Relaxed point defects in CdGa4As4Se (R3m)

Each is one defect in a periodic cell, named by the atoms that it adds and removes. Nearby atoms may have rearranged, and its site needn't be the most stable one. Unless it was free, the lattice is the bulk crystal's, which may come from another functional.

One As vacancy (As27Cd7Ga28Se7, charge +3), relaxed in r2SCAN:
69
Lattice="-8.0845 -7.0014 0 2.0211 -10.5021 0 0 -2.3338 16.8173" pbc="T T T"
As -4 -14.011 2.565
As -6.102 -10.54 2.578
As -2.079 -10.473 2.582
As -3.977 -6.975 2.581
As -0.024 -6.969 2.58
As -2.039 -3.536 2.573
Ga -4.068 -11.688 3.44
Ga -1.976 -8.169 3.478
Ga -4.038 -4.688 3.477
Ga -0.027 -4.642 3.487
Ga -6.052 -14.659 3.591
Ga -0.465 -11.927 3.602
Ga -5.595 -8.426 3.598
As -6.071 -15.172 5.924
As -4.058 -11.666 5.891
As -0.001 -11.653 5.927
As -6.095 -8.152 5.922
As -2.043 -8.152 5.905
As -4.036 -4.652 5.904
As -0.01 -4.684 5.908
Ga -4.008 -16.314 6.692
Ga -6.055 -12.819 6.727
Ga -2.042 -12.839 6.72
Ga -4.036 -9.348 6.706
Ga -0.032 -9.31 6.693
Ga -2.021 -5.834 6.711
Ga -0.005 -2.377 6.692
As -4.046 -16.337 9.136
As -4.053 -9.334 9.144
As -0.003 -9.338 9.135
As -2.023 -5.83 9.147
As -0.002 -2.33 9.138
As -6.069 -12.834 9.162
As -2.026 -12.836 9.156
Ga -6.056 -17.51 9.922
Ga -4.037 -14.013 9.926
Ga -6.062 -10.506 9.936
Ga -2.017 -10.502 9.916
Ga -4.031 -7.002 9.915
Ga 0.002 -7.014 9.919
Ga -2.007 -3.505 9.931
As -6.057 -17.51 12.392
As -4.037 -14.003 12.383
As -6.068 -10.503 12.402
As -2.038 -10.493 12.372
As -4.019 -6.989 12.371
As 0.006 -7.032 12.374
As -2.013 -3.496 12.398
Ga -6.039 -15.182 13.135
Ga -2.006 -15.17 13.135
Ga -4.033 -11.681 13.133
Ga -0.015 -11.656 13.12
Ga -6.015 -8.16 13.116
Ga 0.013 -4.716 13.114
Ga -2.009 -8.179 13.151
Se -2.037 -15.188 15.575
Se -6.063 -15.138 15.574
Se -4.002 -11.691 15.575
Se -0.112 -11.575 15.583
Se -2.021 -8.178 15.59
Se -5.911 -8.101 15.574
Se -0.005 -4.837 15.575
Cd 0.015 -2.347 15.931
Cd -4.089 -16.285 16.793
Cd -2.019 -12.912 16.809
Cd -5.977 -12.821 16.808
Cd -3.98 -9.415 16.81
Cd 0.034 -9.25 16.807
Cd -2.101 -5.864 16.799

One As vacancy (As27Cd7Ga28Se7, charge +1), loosely relaxed in r2SCAN:
69
Lattice="-8.0845 -7.0014 0 2.0211 -10.5021 0 0 -2.3338 16.8173" pbc="T T T"
Cd -7.813 -7.125 1.185
As -4.033 -14.016 2.487
As -6.11 -10.526 2.496
As -2.084 -10.497 2.517
As -4.008 -6.951 2.506
As -0.035 -6.987 2.511
As -2.021 -3.539 2.495
Ga -6.034 -8.168 3.251
Ga -4.109 -11.672 3.367
Ga -2.027 -8.171 3.395
Ga -4.051 -4.667 3.392
Ga -0.005 -4.644 3.404
Ga -6.07 -14.787 3.48
Ga -0.374 -11.886 3.501
As -6.119 -8.132 5.744
As -4.077 -11.661 5.832
As -4.062 -4.644 5.849
As -6.086 -15.166 5.871
As -0.009 -11.643 5.878
As -2.06 -8.139 5.851
As -0.028 -4.664 5.855
Ga -4.037 -16.341 6.646
Ga -4.075 -9.325 6.616
Ga 0.012 -2.334 6.642
Ga -6.078 -12.812 6.672
Ga -2.051 -12.829 6.665
Ga -0.043 -9.3 6.671
Ga -2.042 -5.82 6.678
As -4.054 -16.341 9.113
As -6.071 -12.824 9.129
As -2.021 -12.829 9.123
As -4.057 -9.332 9.101
As -0.006 -9.324 9.136
As -2.042 -5.831 9.143
As -0.003 -2.326 9.107
Ga -6.061 -17.514 9.941
Ga -4.036 -14.008 9.913
Ga -6.059 -10.497 9.938
Ga -2.011 -10.506 9.937
Ga -4.056 -7.018 9.945
Ga 0.002 -6.987 9.94
Ga -2.004 -3.501 9.941
As -6.054 -17.525 12.415
As -4.03 -14.004 12.376
As -6.059 -10.502 12.406
As -1.988 -10.523 12.423
As -4.046 -7.024 12.419
As 0.014 -6.986 12.408
As -2.001 -3.5 12.417
Ga -6.041 -15.187 13.139
Ga -1.998 -15.188 13.148
Ga -1.99 -8.185 13.146
Ga -4.021 -11.676 13.166
Ga 0.048 -11.699 13.291
Ga -6.054 -8.194 13.255
Ga 0.028 -4.665 13.25
Se -6.064 -15.162 15.561
Se -2.038 -15.205 15.576
Se -3.989 -11.652 15.596
Se -1.962 -8.165 15.576
Se 0.278 -11.854 15.743
Se -6.261 -8.325 15.685
Se 0.038 -4.42 15.682
Cd -4.061 -16.445 16.677
Cd -6.093 -12.816 16.692
Cd -1.93 -12.825 16.709
Cd 0.03 -9.465 16.702
Cd -4.056 -9.245 16.705
Cd -1.92 -5.787 16.678

One As vacancy (As27Cd7Ga28Se7, charge -1), relaxed in r2SCAN:
69
Lattice="-8.0845 -7.0014 0 2.0211 -10.5021 0 0 -2.3338 16.8173" pbc="T T T"
Cd -6.039 -17.509 2.466
As -4.073 -14.116 2.51
As -6.071 -10.522 2.507
As -2.192 -10.505 2.505
As -3.901 -6.962 2.502
As -0.045 -6.926 2.507
As -2.031 -3.369 2.533
Ga -5.927 -8.136 3.197
Ga -4.148 -11.758 3.331
Ga -1.992 -8.181 3.345
Ga -4.01 -4.659 3.341
Ga -0.036 -4.565 3.335
Ga -6.173 -14.953 3.438
Ga -0.199 -11.529 3.359
As -6.039 -8.177 5.735
As -4.06 -11.682 5.812
As -0.019 -11.65 5.824
As -2.02 -8.169 5.824
As -4.041 -4.657 5.818
As -0.012 -4.656 5.814
As -6.074 -15.173 5.864
Ga -4.013 -16.378 6.604
Ga -6.07 -12.819 6.646
Ga -2.025 -12.839 6.634
Ga -4.041 -9.34 6.618
Ga -2.016 -5.838 6.626
Ga 0.026 -2.313 6.594
Ga -0.013 -9.343 6.667
As -4.043 -16.347 9.084
As -6.07 -12.833 9.111
As -2.022 -12.843 9.104
As -4.029 -9.351 9.099
As 0.002 -9.335 9.131
As -2.028 -5.838 9.103
As 0.005 -2.332 9.076
Ga -6.048 -17.523 9.925
Ga -4.035 -14.019 9.906
Ga -6.052 -10.502 9.918
Ga -1.999 -10.522 9.939
Ga -4.04 -7.024 9.914
Ga 0.005 -7 9.927
Ga -2.002 -3.508 9.917
As -6.053 -17.541 12.392
As -4.036 -14.015 12.371
As -6.072 -10.507 12.378
As -2 -10.522 12.407
As -4.041 -7.023 12.386
As 0.015 -7.001 12.391
As -2.003 -3.51 12.387
Ga -6.044 -15.209 13.144
Ga -1.996 -15.192 13.154
Ga -4.037 -11.677 13.153
Ga -1.994 -8.183 13.156
Ga 0.023 -11.699 13.27
Ga -6.038 -8.194 13.256
Ga 0.02 -4.687 13.255
Se -6.072 -15.152 15.566
Se -2.06 -15.221 15.58
Se -4.007 -11.655 15.573
Se -6.31 -8.359 15.634
Se -1.99 -8.147 15.581
Se 0.016 -4.386 15.63
Se 0.247 -11.853 15.665
Cd -4.084 -16.505 16.693
Cd -6.143 -12.774 16.708
Cd -1.933 -12.817 16.712
Cd 0.008 -9.489 16.698
Cd -4.113 -9.243 16.712
Cd -1.899 -5.753 16.725

One As vacancy (As27Cd7Ga28Se7, charge -3), loosely relaxed in r2SCAN:
69
Lattice="-8.0845 -7.0014 0 2.0211 -10.5021 0 0 -2.3338 16.8173" pbc="T T T"
Cd -3.999 -13.961 0.005
Cd -0.035 -6.954 0.029
Cd -6.064 -17.468 0.082
Cd -6.07 -10.477 0.101
Cd -2.014 -10.465 0.075
Cd -4.061 -6.964 0.086
Cd -2.014 -3.452 0.088
As -4.029 -13.9 2.567
As -2.028 -10.422 2.647
As -0.046 -6.889 2.592
As -6.07 -17.379 2.655
As -6.078 -10.453 2.675
As -4.063 -6.928 2.664
As -2.033 -3.405 2.658
Ga -6.063 -14.988 3.455
Ga -4.011 -11.618 3.523
Ga 0.015 -11.572 3.469
Ga -6.083 -8.112 3.467
Ga -2.01 -8.101 3.459
Ga -4.055 -4.583 3.461
Ga -0.03 -4.598 3.539
Ga -6.05 -15.153 5.857
As -4.251 -11.854 5.938
As 0.023 -11.535 5.928
As -6.087 -8.115 5.928
As -2.12 -8.131 5.915
As -3.995 -4.593 5.919
As 0.2 -4.756 5.952
Ga -2.056 -12.709 6.589
Ga -4.101 -9.463 6.584
Ga -1.939 -5.743 6.584
Ga -0.026 -2.389 6.583
Ga -4.037 -16.21 6.679
Ga -0.007 -9.137 6.702
As -6.066 -12.873 8.901
As -2.032 -12.827 9.105
As -4.069 -9.353 9.099
As -2 -5.835 9.098
As 0.019 -2.338 9.092
As -4.008 -16.319 9.162
As -0.031 -9.313 9.18
Ga -6.048 -17.503 9.877
Ga -4.104 -13.951 9.896
Ga -6.056 -10.625 9.857
Ga -2.031 -10.51 9.912
Ga -4.011 -7.015 9.894
Ga 0.089 -6.952 9.909
Ga -2.005 -3.497 9.87
As -6.057 -17.484 12.378
As -4.032 -13.983 12.393
As -6.06 -10.498 12.368
As -2.033 -10.49 12.407
As -4.03 -6.991 12.384
As -0.001 -6.984 12.402
As -2.005 -3.481 12.369
Ga -6.046 -15.152 13.183
Ga -1.994 -15.152 13.156
Ga -4.039 -11.664 13.202
Ga 0.015 -11.657 13.173
Ga -6.047 -8.171 13.158
Ga -2.008 -8.155 13.187
Ga 0.022 -4.659 13.189
Se -6.066 -15.136 15.619
Se -1.985 -15.114 15.59
Se -4.052 -11.637 15.642
Se 0.003 -11.634 15.608
Se -6.07 -8.143 15.598
Se -2.059 -8.113 15.619
Se 0.007 -4.632 15.625

One As vacancy (As27Cd7Ga28Se7, charge -2, atomic moments summing to 0.6 μB), relaxed in r2SCAN:
69
Lattice="-8.0845 -7.0014 0 2.0211 -10.5021 0 0 -2.3338 16.8173" pbc="T T T"
Cd -6.063 -17.498 2.486
As -4.02 -14.027 2.534
As -6.072 -10.551 2.532
As -2.148 -10.483 2.529
As -3.94 -7.026 2.528
As -0.016 -6.907 2.537
As -2.087 -3.468 2.539
Ga -5.979 -8.182 3.197
Ga -6.102 -15.05 3.322
Ga -4.094 -11.716 3.327
Ga -0.138 -11.622 3.268
Ga -1.956 -8.169 3.33
Ga -4.041 -4.721 3.329
Ga -0.049 -4.587 3.326
As -6.047 -8.179 5.747
As -6.071 -15.156 5.813
As -4.048 -11.67 5.814
As -0.023 -11.665 5.78
As -2.018 -8.164 5.82
As -4.053 -4.671 5.82
As -0.011 -4.654 5.816
Ga -4.041 -16.368 6.597
Ga -6.061 -12.832 6.621
Ga -2.012 -12.842 6.618
Ga -4.04 -9.335 6.616
Ga 0.007 -9.347 6.616
Ga -2.015 -5.836 6.619
Ga 0.011 -2.312 6.587
As -4.047 -16.343 9.085
As -6.07 -12.825 9.101
As -2.021 -12.843 9.1
As -4.032 -9.342 9.103
As 0.006 -9.333 9.101
As -2.029 -5.835 9.103
As 0 -2.326 9.075
Ga -6.052 -17.515 9.924
Ga -4.038 -14.013 9.902
Ga -6.057 -10.497 9.92
Ga -1.995 -10.516 9.925
Ga -4.042 -7.015 9.92
Ga 0.009 -7 9.918
Ga -2.002 -3.504 9.919
As -6.057 -17.528 12.394
As -4.041 -14.009 12.369
As -6.074 -10.501 12.385
As -2 -10.517 12.397
As -4.047 -7.011 12.394
As 0.012 -6.997 12.391
As -2.005 -3.5 12.39
Ga -6.047 -15.199 13.163
Ga -1.998 -15.176 13.164
Ga -4.037 -11.673 13.158
Ga -2.001 -8.18 13.159
Ga 0.022 -11.687 13.28
Ga -6.044 -8.184 13.269
Ga 0.015 -4.684 13.266
Se -6.073 -15.15 15.579
Se -2.049 -15.193 15.582
Se -4.02 -11.654 15.575
Se -6.302 -8.324 15.646
Se -2.008 -8.157 15.579
Se 0.008 -4.394 15.641
Se 0.234 -11.825 15.669
Cd -4.061 -16.471 16.741
Cd -6.15 -12.774 16.745
Cd -1.938 -12.79 16.746
Cd -0.003 -9.467 16.748
Cd -4.129 -9.25 16.75
Cd -1.909 -5.769 16.748

One As vacancy (As27Cd7Ga28Se7, atomic moments summing to 0.5 μB), relaxed in r2SCAN:
69
Lattice="-8.0845 -7.0014 0 2.0211 -10.5021 0 0 -2.3338 16.8173" pbc="T T T"
Cd -6.058 -17.504 2.478
As -4.049 -14.059 2.478
As -6.098 -10.529 2.48
As -2.126 -10.502 2.494
As -0.032 -6.951 2.492
As -3.947 -6.948 2.482
As -2.028 -3.458 2.495
Ga -4.124 -11.707 3.337
Ga -5.86 -8.219 3.33
Ga -0.244 -11.698 3.403
Ga -2.002 -8.172 3.358
Ga -4.034 -4.655 3.363
Ga -0.03 -4.594 3.374
Ga -6.111 -14.863 3.454
As -4.065 -11.675 5.811
As -0.016 -11.657 5.837
As -6.055 -8.164 5.798
As -2.03 -8.162 5.827
As -0.019 -4.665 5.832
As -4.037 -4.65 5.826
As -6.075 -15.164 5.865
Ga -4.015 -16.342 6.622
Ga -2.039 -12.837 6.649
Ga -4.03 -9.347 6.636
Ga -2.023 -5.841 6.649
Ga 0.013 -2.331 6.615
Ga -6.07 -12.812 6.662
Ga -0.019 -9.333 6.659
As -4.047 -16.343 9.089
As -6.07 -12.835 9.116
As -2.023 -12.838 9.109
As -4.036 -9.346 9.105
As 0.002 -9.331 9.118
As -2.033 -5.838 9.113
As 0.002 -2.332 9.082
Ga -6.053 -17.519 9.922
Ga -4.035 -14.017 9.908
Ga -6.055 -10.504 9.918
Ga -1.998 -10.516 9.932
Ga -4.045 -7.019 9.92
Ga 0.002 -7 9.927
Ga -2.004 -3.507 9.919
As -6.055 -17.537 12.386
As -4.037 -14.012 12.368
As -6.069 -10.504 12.375
As -2 -10.522 12.399
As -4.046 -7.025 12.389
As 0.013 -6.995 12.389
As -2.005 -3.507 12.383
Ga -6.047 -15.205 13.133
Ga -1.997 -15.19 13.138
Ga -4.036 -11.676 13.145
Ga -1.995 -8.185 13.141
Ga 0.02 -4.68 13.244
Ga 0.023 -11.697 13.26
Ga -6.046 -8.193 13.252
Se -2.056 -15.216 15.567
Se -6.074 -15.145 15.558
Se -3.996 -11.652 15.573
Se -6.328 -8.357 15.636
Se -1.987 -8.154 15.572
Se 0.015 -4.367 15.625
Se 0.262 -11.854 15.658
Cd -4.082 -16.496 16.653
Cd -6.143 -12.764 16.664
Cd -1.918 -12.816 16.683
Cd 0.015 -9.491 16.671
Cd -4.121 -9.233 16.671
Cd -1.896 -5.755 16.672

One As vacancy (As27Cd7Ga28Se7, charge +2, atomic moments summing to 0.4 μB), relaxed in r2SCAN:
69
Lattice="-8.0845 -7.0014 0 2.0211 -10.5021 0 0 -2.3338 16.8173" pbc="T T T"
Cd -2.026 -10.562 0.011
Cd -5.986 -10.51 0.031
Cd -3.971 -7.061 0.035
Cd 0.045 -6.925 0.012
Cd -2.091 -3.536 -0.002
As -3.993 -14.016 2.58
As -6.083 -10.488 2.608
As -2.06 -10.488 2.599
As -4.018 -6.984 2.611
As 0.001 -6.992 2.598
As -2.003 -3.54 2.583
Ga -4.082 -11.676 3.436
Ga -6.039 -8.152 3.411
Ga -2.006 -8.163 3.454
Ga -4.014 -4.689 3.453
Ga 0.027 -4.65 3.457
Ga -6.027 -14.767 3.573
Ga -0.345 -11.882 3.571
As -6.058 -15.176 5.934
As -4.052 -11.662 5.886
As 0.017 -11.657 5.932
As -6.073 -8.159 5.862
As -2.039 -8.154 5.895
As -4.039 -4.656 5.893
As -0.002 -4.67 5.894
Ga -4.007 -16.352 6.684
Ga -6.054 -12.818 6.705
Ga -2.032 -12.84 6.691
Ga -4.043 -9.337 6.682
Ga -0.023 -9.314 6.687
Ga -2.014 -5.831 6.689
Ga 0.036 -2.353 6.685
As -4.037 -16.333 9.135
As -2.014 -12.833 9.141
As -4.042 -9.333 9.14
As 0.004 -9.338 9.136
As -2.017 -5.83 9.137
As 0.007 -2.336 9.138
As -6.059 -12.834 9.152
Ga -6.047 -17.514 9.92
Ga -4.025 -14.008 9.924
Ga -6.047 -10.507 9.937
Ga -2.011 -10.503 9.918
Ga -4.025 -7.002 9.917
Ga 0.01 -7.01 9.915
Ga -2.001 -3.505 9.931
As -6.05 -17.509 12.392
As -4.031 -14 12.386
As -6.059 -10.507 12.405
As -2.026 -10.498 12.38
As -4.014 -6.996 12.376
As 0.012 -7.025 12.373
As -2.011 -3.499 12.402
Ga -6.035 -15.18 13.141
Ga -2.004 -15.176 13.144
Ga 0.003 -11.662 13.134
Ga -6.018 -8.165 13.127
Ga 0.016 -4.707 13.129
Ga -4.024 -11.68 13.157
Ga -1.998 -8.181 13.158
Se -2.029 -15.183 15.582
Se -6.05 -15.149 15.575
Se -4.017 -11.681 15.595
Se -0.082 -11.597 15.597
Se -2.009 -8.186 15.593
Se -5.916 -8.115 15.579
Se 0.004 -4.831 15.582
Cd -8.051 -9.365 16.109
Cd -4.075 -16.299 16.815

One Cd vacancy (As28Cd6Ga28Se7, charge -2), relaxed in r2SCAN:
69
Lattice="-8.0845 -7.0014 0 2.0211 -10.5021 0 0 -2.3338 16.8173" pbc="T T T"
As -6.075 -17.499 2.345
As -4.062 -14.013 2.581
As -6.072 -10.482 2.572
As -2.012 -10.51 2.577
As -4.064 -6.999 2.576
As 0 -7.012 2.573
As -2.019 -3.492 2.576
Ga -6.06 -15.273 3.339
Ga -4.04 -11.675 3.342
Ga 0.094 -11.633 3.34
Ga -6.147 -8.12 3.337
Ga -2.022 -8.176 3.353
Ga -4.032 -4.67 3.359
Ga 0.012 -4.679 3.353
As -6.071 -15.175 5.839
As -4.049 -11.667 5.84
As 0.004 -11.657 5.841
As -6.076 -8.159 5.84
As -2.027 -8.165 5.851
As -4.048 -4.661 5.855
As -0.005 -4.664 5.852
Ga -6.056 -12.848 6.644
Ga -2.008 -12.831 6.645
Ga -4.045 -9.335 6.648
Ga -4.041 -16.34 6.659
Ga 0.008 -9.338 6.665
Ga -2.015 -5.838 6.661
Ga 0.006 -2.329 6.663
As -4.046 -16.335 9.139
As -6.066 -12.834 9.127
As -2.019 -12.835 9.128
As -4.044 -9.338 9.134
As -0.001 -9.332 9.146
As -2.028 -5.834 9.143
As 0 -2.336 9.141
Ga -4.032 -14.005 9.95
Ga -6.056 -17.512 9.969
Ga -6.051 -10.511 9.966
Ga -2.009 -10.509 9.962
Ga -4.04 -7.012 9.963
Ga 0.01 -7.001 9.96
Ga -2.012 -3.506 9.967
As -6.062 -17.519 12.431
As -4.043 -14.002 12.418
As -6.076 -10.499 12.427
As -2.02 -10.504 12.431
As -4.047 -7.005 12.433
As 0.004 -6.998 12.429
As -2.012 -3.496 12.429
Ga -6.053 -15.191 13.208
Ga -2 -15.173 13.211
Ga -4.044 -11.668 13.21
Ga -2.009 -8.173 13.211
Ga 0.001 -11.671 13.291
Ga -6.045 -8.175 13.298
Ga 0.012 -4.686 13.296
Se -2.06 -15.204 15.63
Se -6.079 -15.132 15.626
Se -3.999 -11.655 15.63
Se -2.015 -8.16 15.634
Se 0.246 -11.827 15.655
Se -6.329 -8.327 15.659
Se 0.002 -4.371 15.657
Cd -4.08 -16.492 16.785
Cd -1.895 -12.794 16.782
Cd -6.162 -12.742 16.774
Cd 0.001 -9.491 16.773
Cd -4.164 -9.242 16.78
Cd -1.896 -5.755 16.776

One Cd vacancy (As28Cd6Ga28Se7, atomic moments summing to 1.2 μB), relaxed in r2SCAN:
69
Lattice="-8.0845 -7.0014 0 2.0211 -10.5021 0 0 -2.3338 16.8173" pbc="T T T"
As -4.043 -14.007 2.544
As -6.082 -10.503 2.548
As -4.036 -6.992 2.544
As -0.019 -6.989 2.544
As -2.039 -3.506 2.542
As -2.038 -10.491 2.551
As -6.076 -17.495 2.747
Ga -4.053 -11.668 3.345
Ga -6.074 -15.112 3.391
Ga -0.054 -11.696 3.385
Ga -6.024 -8.183 3.379
Ga -2.018 -8.165 3.377
Ga -4.051 -4.675 3.382
Ga -0.016 -4.658 3.374
As -4.051 -11.665 5.825
As -2.025 -8.165 5.85
As -6.07 -15.161 5.868
As -0.011 -11.667 5.863
As -6.061 -8.172 5.861
As -4.049 -4.662 5.857
As -0.008 -4.663 5.85
Ga -4.039 -16.339 6.663
Ga -6.061 -12.82 6.667
Ga -2.037 -12.836 6.669
Ga -4.028 -9.346 6.67
Ga -0.003 -9.333 6.67
Ga -2.021 -5.837 6.665
Ga 0 -2.335 6.668
As -4.042 -16.341 9.13
As -6.066 -12.836 9.133
As -2.018 -12.836 9.136
As -4.043 -9.337 9.138
As 0.003 -9.338 9.137
As -2.023 -5.838 9.134
As -0.002 -2.338 9.134
Ga -4.036 -14.01 9.941
Ga -6.056 -17.512 9.957
Ga -6.054 -10.509 9.956
Ga -2.008 -10.508 9.958
Ga -4.039 -7.01 9.955
Ga 0.007 -7.004 9.955
Ga -2.014 -3.511 9.96
As -6.062 -17.525 12.413
As -4.04 -14.006 12.403
As -6.069 -10.503 12.411
As -2.009 -10.505 12.422
As -4.05 -7.009 12.421
As 0.008 -6.992 12.42
As -2.009 -3.492 12.417
Ga -6.055 -15.191 13.187
Ga -2.002 -15.174 13.189
Ga -4.036 -11.668 13.189
Ga -2.011 -8.168 13.193
Ga 0.005 -11.671 13.291
Ga -6.056 -8.18 13.275
Ga 0.01 -4.67 13.275
Se -2.056 -15.217 15.609
Se -6.084 -15.138 15.606
Se -3.979 -11.665 15.609
Se -6.31 -8.338 15.648
Se -2.006 -8.148 15.615
Se 0.262 -11.835 15.662
Se 0.029 -4.378 15.651
Cd -4.091 -16.481 16.748
Cd -6.122 -12.749 16.746
Cd -0.006 -9.488 16.74
Cd -4.136 -9.264 16.741
Cd -1.901 -5.749 16.745
Cd -1.886 -12.818 16.754

One Cd vacancy (As28Cd6Ga28Se7, charge -1, atomic moments summing to 0.7 μB), relaxed in r2SCAN:
69
Lattice="-8.0845 -7.0014 0 2.0211 -10.5021 0 0 -2.3338 16.8173" pbc="T T T"
As -6.071 -17.505 2.335
As -4.063 -14.019 2.569
As -6.069 -10.482 2.563
As -2.01 -10.514 2.565
As -4.055 -6.999 2.566
As 0.003 -7.018 2.561
As -2.013 -3.492 2.565
Ga -6.075 -15.269 3.365
Ga -4.051 -11.667 3.359
Ga 0.08 -11.62 3.363
Ga -2.029 -8.171 3.37
Ga -6.151 -8.105 3.357
Ga -4.043 -4.661 3.376
Ga 0.004 -4.671 3.371
As -6.066 -15.177 5.847
As -4.045 -11.669 5.842
As 0.007 -11.66 5.848
As -6.07 -8.162 5.842
As -2.024 -8.167 5.854
As -4.042 -4.662 5.858
As 0 -4.666 5.855
Ga -4.04 -16.339 6.67
Ga -6.058 -12.844 6.657
Ga -2.011 -12.829 6.659
Ga -4.046 -9.334 6.659
Ga 0.005 -9.335 6.676
Ga -2.016 -5.837 6.671
Ga 0.005 -2.326 6.673
As -4.044 -16.336 9.141
As -6.063 -12.835 9.131
As -2.017 -12.834 9.133
As -4.041 -9.339 9.136
As 0.001 -9.332 9.147
As -2.027 -5.836 9.146
As 0 -2.337 9.142
Ga -6.057 -17.511 9.968
Ga -4.033 -14.004 9.95
Ga -6.053 -10.509 9.961
Ga -2.009 -10.507 9.963
Ga -4.042 -7.012 9.964
Ga 0.009 -6.999 9.962
Ga -2.014 -3.506 9.967
As -6.065 -17.519 12.426
As -4.043 -14.001 12.415
As -6.076 -10.5 12.419
As -2.021 -10.503 12.428
As -4.05 -7.007 12.433
As 0.003 -6.996 12.429
As -2.014 -3.497 12.426
Ga -6.056 -15.188 13.202
Ga -2.006 -15.174 13.204
Ga -4.046 -11.666 13.204
Ga -2.013 -8.171 13.207
Ga -0.004 -11.67 13.282
Ga -6.055 -8.178 13.288
Ga 0.01 -4.679 13.287
Se -2.057 -15.213 15.624
Se -6.081 -15.137 15.622
Se 0.256 -11.836 15.645
Se -3.989 -11.658 15.624
Se -2.011 -8.159 15.631
Se -6.332 -8.336 15.655
Se 0.012 -4.364 15.654
Cd -4.082 -16.489 16.773
Cd -1.888 -12.803 16.767
Cd -6.148 -12.743 16.762
Cd 0.002 -9.5 16.76
Cd -4.158 -9.248 16.767
Cd -1.893 -5.757 16.765

One Cd vacancy (As28Cd6Ga28Se7, charge +2), relaxed in r2SCAN:
69
Lattice="-8.0845 -7.0014 0 2.0211 -10.5021 0 0 -2.3338 16.8173" pbc="T T T"
As -6.061 -17.526 2.324
As -4.073 -14.039 2.561
As -6.063 -10.495 2.553
As -2.011 -10.519 2.557
As -4.055 -7.002 2.555
As -0.006 -7.029 2.552
As -2.008 -3.486 2.556
Ga -6.114 -15.261 3.399
Ga -4.066 -11.655 3.394
Ga 0.052 -11.58 3.404
Ga -6.161 -8.093 3.392
Ga -2.055 -8.148 3.4
Ga -0.012 -4.652 3.398
Ga -4.062 -4.636 3.404
As -4.039 -11.677 5.85
As -6.063 -8.17 5.849
As -6.059 -15.185 5.852
As 0.013 -11.663 5.858
As -2.019 -8.175 5.858
As -4.037 -4.667 5.862
As 0.004 -4.675 5.858
Ga -4.042 -16.337 6.681
Ga -6.064 -12.84 6.668
Ga -2.017 -12.825 6.677
Ga -4.047 -9.332 6.669
Ga -0.001 -9.324 6.691
Ga -2.022 -5.834 6.683
Ga 0.001 -2.326 6.68
As -4.043 -16.342 9.143
As -6.062 -12.844 9.13
As -2.019 -12.837 9.141
As -4.04 -9.347 9.134
As -0.002 -2.343 9.138
As -0.001 -9.331 9.152
As -2.032 -5.843 9.15
Ga -6.061 -10.509 9.941
Ga -6.065 -17.508 9.959
Ga -4.038 -14.006 9.951
Ga -2.013 -10.505 9.964
Ga -4.055 -7.021 9.964
Ga 0.002 -6.987 9.967
Ga -2.023 -3.506 9.962
As -6.065 -17.521 12.412
As -4.039 -14.005 12.41
As -6.066 -10.507 12.391
As -2.012 -10.5 12.426
As -4.051 -7.016 12.432
As 0.005 -6.993 12.433
As -2.019 -3.502 12.415
Ga -6.063 -15.174 13.212
Ga -2.021 -15.169 13.215
Ga -4.049 -11.656 13.205
Ga -2.024 -8.158 13.226
Ga -0.015 -11.661 13.291
Ga -6.077 -8.177 13.281
Ga 0.003 -4.645 13.279
Se -6.083 -15.163 15.621
Se -2.048 -15.236 15.624
Se 0.316 -11.869 15.634
Se -3.936 -11.671 15.614
Se -6.326 -8.383 15.646
Se -1.99 -8.143 15.637
Se 0.084 -4.353 15.647
Cd -0.011 -9.528 16.749
Cd -4.091 -16.501 16.766
Cd -6.074 -12.761 16.752
Cd -1.845 -12.822 16.759
Cd -4.128 -9.267 16.752
Cd -1.875 -5.727 16.756

One Cd vacancy (As28Cd6Ga28Se7, charge +1, atomic moments summing to 0.6 μB), loosely relaxed in r2SCAN:
69
Lattice="-8.0845 -7.0014 0 2.0211 -10.5021 0 0 -2.3338 16.8173" pbc="T T T"
As -6.065 -17.521 2.322
As -4.07 -14.033 2.562
As -6.065 -10.49 2.557
As -2.012 -10.518 2.559
As -4.054 -6.999 2.556
As -0.001 -7.027 2.555
As -2.01 -3.485 2.56
Ga -6.102 -15.27 3.39
Ga -4.066 -11.66 3.387
Ga 0.058 -11.59 3.394
Ga -2.047 -8.157 3.392
Ga -6.161 -8.095 3.382
Ga -0.01 -4.659 3.391
Ga -4.059 -4.644 3.397
As -4.041 -11.674 5.849
As -6.064 -8.167 5.845
As -6.061 -15.181 5.85
As 0.011 -11.661 5.855
As -2.018 -8.172 5.856
As -4.038 -4.665 5.861
As 0.003 -4.671 5.856
Ga -4.044 -16.337 6.683
Ga -6.065 -12.84 6.671
Ga -2.018 -12.825 6.677
Ga -4.047 -9.33 6.671
Ga 0 -9.326 6.691
Ga -2.022 -5.834 6.683
Ga 0.001 -2.324 6.682
As -4.042 -16.339 9.144
As -6.06 -12.84 9.133
As -2.016 -12.836 9.14
As -4.039 -9.343 9.136
As -2.029 -5.839 9.149
As 0.002 -2.341 9.141
As 0.001 -9.33 9.152
Ga -6.062 -17.509 9.964
Ga -4.035 -14.005 9.955
Ga -6.056 -10.51 9.951
Ga -2.012 -10.505 9.967
Ga -4.049 -7.017 9.966
Ga 0.005 -6.991 9.967
Ga -2.018 -3.506 9.966
As -6.067 -17.52 12.418
As -4.041 -14.003 12.416
As -6.069 -10.504 12.404
As -2.015 -10.499 12.43
As -4.052 -7.012 12.434
As 0.006 -6.993 12.434
As -2.019 -3.498 12.422
Ga -6.058 -15.181 13.205
Ga -2.015 -15.174 13.207
Ga -4.045 -11.661 13.201
Ga -2.019 -8.161 13.215
Ga -0.01 -11.664 13.286
Ga -6.069 -8.179 13.277
Ga 0.007 -4.656 13.274
Se -6.084 -15.157 15.622
Se -2.051 -15.233 15.624
Se 0.298 -11.866 15.638
Se -3.949 -11.667 15.617
Se -6.326 -8.373 15.647
Se -1.992 -8.147 15.635
Se 0.064 -4.364 15.648
Cd -4.089 -16.5 16.768
Cd -6.087 -12.758 16.755
Cd -1.857 -12.821 16.76
Cd -0.005 -9.525 16.751
Cd -4.133 -9.262 16.753
Cd -1.883 -5.738 16.761
